Relaxed structures: Pmmn Ag3Sn(001) on Cmcm VB(010)

2 cells of Ag3Sn(001) on 6 of VB(010), with [010] along [001]; the film is strained by −1.8% and −4.6% in the plane and +4.4% along its normal. The learned potential PET-MAD placed the film on the substrate, for up to three pairs of terminations. DFT then relaxed up to 6 Å on each side of the interface, with the rest of the substrate held and the rest of the film rigid, and the same atoms of each slab alone.

The interface (36 Ag, 36 B, 12 Sn and 36 V atoms), relaxed in r2SCAN+rVV10:
120
Lattice="5.9104 0 0 0 9.0924 0 0 0 40.32" pbc="T T F"
V 2.216 0 6.88
V 5.171 0 6.88
V 2.216 3.031 6.88
V 5.171 3.031 6.88
V 2.216 6.062 6.88
V 5.171 6.062 6.88
B 0.739 1.512 7.448
B 3.694 1.512 7.448
B 0.739 4.543 7.448
B 3.694 4.543 7.448
B 0.739 7.574 7.448
B 3.694 7.574 7.448
B 2.216 1.516 8.453
B 5.171 1.516 8.453
B 2.216 4.546 8.453
B 5.171 4.546 8.453
B 2.216 7.577 8.453
B 5.171 7.577 8.453
V 0.739 0 9.135
V 3.695 0 9.135
V 0.739 3.031 9.135
V 3.695 3.031 9.135
V 0.739 6.062 9.135
V 3.695 6.062 9.135
V 2.216 1.516 10.773
V 5.172 1.516 10.773
V 2.216 4.547 10.773
V 5.172 4.547 10.773
V 2.216 7.577 10.773
V 5.172 7.577 10.773
B 0.739 0 11.44
B 3.694 0 11.44
B 0.739 3.031 11.44
B 3.694 3.031 11.44
B 0.739 6.062 11.44
B 3.694 6.062 11.44
B 2.216 0 12.446
B 5.172 0 12.446
B 2.216 3.031 12.446
B 5.172 3.031 12.446
B 2.216 6.062 12.446
B 5.172 6.062 12.446
V 0.738 1.512 13.124
V 3.695 1.512 13.124
V 0.74 4.546 13.102
V 3.693 4.546 13.102
V 0.738 7.581 13.124
V 3.695 7.581 13.124
V 2.216 0 14.799
V 5.172 -0.001 14.795
V 2.216 3.001 14.756
V 5.171 3.013 14.758
V 2.216 6.091 14.756
V 5.171 6.079 14.758
B 0.741 4.546 15.379
B 3.691 4.546 15.379
B 0.736 1.508 15.504
B 3.696 1.508 15.504
B 0.736 7.584 15.504
B 3.696 7.584 15.504
B 5.171 4.546 16.344
B 2.216 1.511 16.437
B 2.216 4.546 16.363
B 2.216 7.58 16.438
B 5.171 1.526 16.465
B 5.171 7.566 16.465
V 0.75 3.116 17.067
V 3.682 3.115 17.067
V 0.75 5.975 17.067
V 3.682 5.976 17.067
V 0.747 -0.001 17.2
V 3.685 -0.001 17.201
Ag 5.171 2.01 19.075
Sn 2.216 2.063 19.085
Sn 2.216 7.02 19.088
Ag 5.171 7.074 19.077
Ag 0.664 4.542 19.724
Ag 3.77 4.542 19.723
Ag 0.743 9.088 20.21
Ag 3.689 9.088 20.21
Ag 0.73 2.342 21.705
Ag 3.697 2.342 21.704
Ag 0.73 6.742 21.706
Ag 3.697 6.742 21.706
Ag 2.214 4.542 22.561
Sn 5.169 4.541 22.673
Ag 2.215 9.088 22.698
Sn 5.17 9.088 22.71
Sn 2.214 2.269 24.434
Sn 2.214 6.815 24.434
Ag 5.168 2.269 24.517
Ag 5.168 6.815 24.517
Ag 0.738 4.54 25.415
Ag 3.686 4.543 25.416
Ag 0.738 9.087 25.415
Ag 3.686 9.09 25.416
Ag 0.732 2.27 27.126
Ag 3.696 2.267 27.124
Ag 0.732 6.816 27.126
Ag 3.696 6.813 27.124
Ag 2.212 4.541 28.022
Ag 2.212 9.088 28.022
Sn 5.168 4.54 28.109
Sn 5.168 9.086 28.109
Sn 2.209 2.269 29.797
Sn 2.209 6.815 29.797
Ag 5.166 2.268 29.918
Ag 5.166 6.814 29.918
Ag 0.715 4.543 30.793
Ag 3.7 4.542 30.789
Ag 0.715 9.089 30.793
Ag 3.7 9.088 30.789
Ag 0.705 2.27 32.536
Ag 3.72 2.271 32.529
Ag 0.705 6.816 32.536
Ag 3.72 6.817 32.529
Ag 2.213 4.542 33.283
Ag 2.213 9.089 33.283
Sn 5.163 0.001 33.52
Sn 5.163 4.547 33.52

The strained slab of Pmmn Ag3Sn(001) alone (36 Ag and 12 Sn atoms), relaxed in r2SCAN+rVV10:
48
Lattice="5.9104 0 0 0 9.0924 0 0 0 28" pbc="T T F"
Sn 2.2 2.266 6.668
Sn 2.2 6.812 6.668
Ag 5.156 2.265 6.984
Ag 5.156 6.811 6.984
Ag 0.752 4.538 7.741
Ag 3.648 4.539 7.739
Ag 0.752 9.085 7.741
Ag 3.648 9.085 7.739
Ag 0.743 2.265 9.452
Ag 3.661 2.265 9.451
Ag 0.743 6.811 9.452
Ag 3.661 6.811 9.451
Ag 2.202 4.538 10.341
Ag 2.202 9.084 10.341
Sn 5.157 4.538 10.435
Sn 5.157 9.084 10.435
Sn 2.205 2.264 12.162
Ag 5.159 2.264 12.246
Sn 2.205 6.81 12.162
Ag 5.159 6.81 12.246
Ag 0.73 4.536 13.144
Ag 3.677 4.539 13.144
Ag 0.73 9.082 13.144
Ag 3.677 9.085 13.144
Ag 0.723 2.265 14.854
Ag 3.688 2.262 14.852
Ag 0.723 6.811 14.854
Ag 3.688 6.808 14.852
Ag 2.204 4.537 15.75
Sn 5.16 4.536 15.837
Ag 2.204 9.083 15.75
Sn 5.16 9.082 15.837
Sn 2.201 2.264 17.525
Sn 2.201 6.81 17.525
Ag 5.157 2.263 17.646
Ag 5.157 6.809 17.646
Ag 0.707 4.538 18.522
Ag 3.692 4.537 18.517
Ag 0.707 9.084 18.522
Ag 3.692 9.083 18.517
Ag 0.697 2.265 20.264
Ag 3.711 2.266 20.257
Ag 0.697 6.811 20.264
Ag 3.711 6.813 20.257
Ag 2.205 4.538 21.011
Ag 2.205 9.084 21.011
Sn 5.155 4.542 21.249
Sn 5.155 9.088 21.249

The interface (36 Ag, 36 B, 12 Sn and 36 V atoms), relaxed in r2SCAN+rVV10:
120
Lattice="5.9104 0 0 0 9.0924 0 0 0 40.32" pbc="T T F"
B 2.22 3.029 6.74
B 5.175 3.029 6.74
B 2.22 6.059 6.74
B 5.175 6.059 6.74
B 2.22 9.09 6.74
B 5.175 9.09 6.74
V 0.741 1.515 7.09
V 3.696 1.515 7.09
V 0.741 4.546 7.09
V 3.696 4.546 7.09
V 0.741 7.577 7.09
V 3.696 7.577 7.09
V 2.217 3.03 8.848
V 5.172 3.03 8.848
V 2.217 6.061 8.848
V 5.172 6.061 8.848
V 2.217 9.091 8.848
V 5.172 9.091 8.848
B 0.739 1.514 9.47
B 3.694 1.514 9.47
B 0.739 4.545 9.47
B 3.694 4.545 9.47
B 0.739 7.575 9.47
B 3.694 7.575 9.47
B 2.216 1.515 10.499
B 5.171 1.515 10.499
B 2.216 4.546 10.499
B 5.171 4.546 10.499
B 2.216 7.577 10.499
B 5.171 7.577 10.499
V 0.739 0 11.172
V 3.694 0 11.172
V 0.739 3.031 11.172
V 3.694 3.031 11.172
V 0.739 6.062 11.172
V 3.694 6.062 11.172
V 2.217 1.523 12.796
V 5.171 1.523 12.796
V 2.219 4.546 12.808
V 5.17 4.546 12.808
V 2.217 7.569 12.796
V 5.171 7.569 12.796
B 0.739 0 13.454
B 3.694 0 13.456
B 0.739 3.045 13.477
B 3.694 3.038 13.482
B 0.739 6.048 13.477
B 3.694 6.054 13.482
B 2.219 0 14.501
B 5.17 0 14.5
B 2.219 3.036 14.523
B 5.17 3.036 14.523
B 2.219 6.057 14.523
B 5.17 6.057 14.523
V 0.739 1.516 15.107
V 3.694 1.514 15.137
V 0.739 7.577 15.107
V 3.694 7.579 15.136
V 0.739 4.547 15.173
V 3.694 4.547 15.186
V 2.193 0.001 16.815
V 5.195 0.001 16.815
V 2.204 3.017 16.86
V 5.184 3.017 16.86
V 2.204 6.077 16.86
V 5.184 6.077 16.86
B 0.739 1.497 17.237
B 3.694 1.485 17.236
B 0.739 7.597 17.236
B 3.694 7.609 17.235
B 0.739 4.547 17.412
B 3.694 4.548 17.409
Ag 0.739 2.151 19.359
Sn 3.694 2.158 19.38
Ag 2.202 4.553 19.419
Ag 5.186 4.553 19.422
Sn 3.694 6.948 19.383
Ag 0.739 6.957 19.362
Ag 2.194 0.009 20.423
Ag 5.194 0.009 20.423
Ag 2.194 2.401 21.872
Ag 5.194 2.401 21.871
Ag 2.195 6.715 21.878
Ag 5.194 6.715 21.877
Ag 3.694 4.557 22.838
Sn 0.739 0.013 22.928
Ag 3.694 0.013 22.898
Sn 0.739 4.557 22.9
Sn 3.694 2.285 24.628
Sn 3.694 6.832 24.628
Ag 0.738 2.285 24.711
Ag 0.738 6.831 24.711
Ag 2.219 0.011 25.609
Ag 5.166 0.014 25.61
Ag 2.219 4.557 25.609
Ag 5.166 4.56 25.61
Ag 2.212 2.286 27.319
Ag 5.176 2.283 27.318
Ag 2.212 6.832 27.319
Ag 5.176 6.83 27.318
Ag 3.693 0.012 28.216
Ag 3.693 4.558 28.216
Sn 0.738 0.011 28.303
Sn 0.738 4.557 28.303
Sn 3.69 2.285 29.991
Sn 3.69 6.832 29.991
Ag 0.736 2.284 30.111
Ag 0.736 6.83 30.111
Ag 2.195 0.013 30.987
Ag 5.181 0.012 30.982
Ag 2.195 4.559 30.987
Ag 5.181 4.558 30.982
Ag 2.186 2.286 32.729
Ag 5.2 2.288 32.722
Ag 2.186 6.833 32.729
Ag 5.2 6.834 32.722
Ag 3.694 0.013 33.476
Ag 3.694 4.559 33.476
Sn 0.733 0.017 33.714
Sn 0.733 4.563 33.714
